Relaxed crystal structures

Cs6RbS (C2/c), relaxed in r2SCAN:
{"group": "C2/c", "cell": {"a": 18.033, "b": 9.571, "c": 18.399, "beta": 104.18}, "sites": [["Cs", "8f", 0.0817, 0.1246, 0.8974], ["Cs", "8f", 0.1589, 0.4601, 0.5391], ["Cs", "8f", 0.2195, 0.0928, 0.1542], ["Rb", "4e", 0, 0.3602, 0.25], ["S", "4c", 0.25, 0.25, 0]]}

Cs6RbAs (C2/c), relaxed in r2SCAN:
{"group": "C2/c", "cell": {"a": 18.577, "b": 9.514, "c": 18.521, "beta": 103.29}, "sites": [["Cs", "8f", 0.0841, 0.1154, 0.8951], ["Cs", "8f", 0.1538, 0.4535, 0.5357], ["Cs", "8f", 0.2167, 0.0916, 0.1587], ["Rb", "4e", 0, 0.3777, 0.25], ["As", "4c", 0.25, 0.25, 0]]}

Rb6KO (C2/c), relaxed in r2SCAN:
{"group": "C2/c", "cell": {"a": 15.144, "b": 9.222, "c": 16.581, "beta": 111.96}, "sites": [["Rb", "8f", 0.0562, 0.1889, 0.9146], ["Rb", "8f", 0.2015, 0.4816, 0.5486], ["Rb", "8f", 0.2451, 0.1284, 0.1509], ["K", "4e", 0, 0.283, 0.25], ["O", "4c", 0.25, 0.25, 0]]}

Cs6KPt (C2/c), relaxed in r2SCAN:
{"group": "C2/c", "cell": {"a": 17.794, "b": 9.383, "c": 17.898, "beta": 103.88}, "sites": [["Cs", "8f", 0.0817, 0.1191, 0.8958], ["Cs", "8f", 0.1551, 0.4576, 0.5367], ["Cs", "8f", 0.2198, 0.0942, 0.1586], ["K", "4e", 0, 0.3688, 0.25], ["Pt", "4c", 0.25, 0.25, 0]]}

Cs6RbP (C2/c), relaxed in r2SCAN:
{"group": "C2/c", "cell": {"a": 18.35, "b": 9.529, "c": 18.432, "beta": 103.86}, "sites": [["Cs", "8f", 0.084, 0.1228, 0.8958], ["Cs", "8f", 0.157, 0.4594, 0.5377], ["Cs", "8f", 0.2174, 0.0909, 0.1548], ["Rb", "4e", 0, 0.3665, 0.25], ["P", "4c", 0.25, 0.25, 0]]}

K7P (C2/c), relaxed in r2SCAN:
{"group": "C2/c", "cell": {"a": 16.563, "b": 8.195, "c": 16.489, "beta": 102.96}, "sites": [["K", "8f", 0.0852, 0.101, 0.8962], ["K", "8f", 0.1521, 0.4445, 0.536], ["K", "8f", 0.215, 0.0927, 0.1612], ["K", "4e", 0, 0.4057, 0.25], ["P", "4c", 0.25, 0.25, 0]]}
